Relaxed crystal structures

NiCrF6 (Fm-3m), relaxed in r2SCAN+U:
{"group": "Fm-3m", "cell": {"a": 7.612}, "sites": [["Cr", "4a", 0, 0, 0], ["Ni", "4b", 0.5, 0.5, 0.5], ["F", "24e", 0.2397, 0, 0]]}

CrMoF6 (Fm-3m), relaxed in r2SCAN+U:
{"group": "Fm-3m", "cell": {"a": 7.913}, "sites": [["Cr", "4a", 0, 0, 0], ["Mo", "4b", 0.5, 0.5, 0.5], ["F", "24e", 0.2405, 0, 0]]}

CrWF6 (Fm-3m), relaxed in r2SCAN+U:
{"group": "Fm-3m", "cell": {"a": 7.932}, "sites": [["Cr", "4a", 0, 0, 0], ["W", "4b", 0.5, 0.5, 0.5], ["F", "24e", 0.2399, 0, 0]]}

CsRbCr2F6 (I422), relaxed in r2SCAN+U:
{"group": "I422", "cell": {"a": 6.297, "c": 8.115}, "sites": [["Cs", "2a", 0, 0, 0], ["Rb", "2b", 0, 0, 0.5], ["Cr", "4d", 0, 0.5, 0.25], ["F", "4c", 0, 0.5, 0], ["F", "8j", 0.2211, 0.7211, 0.25]]}
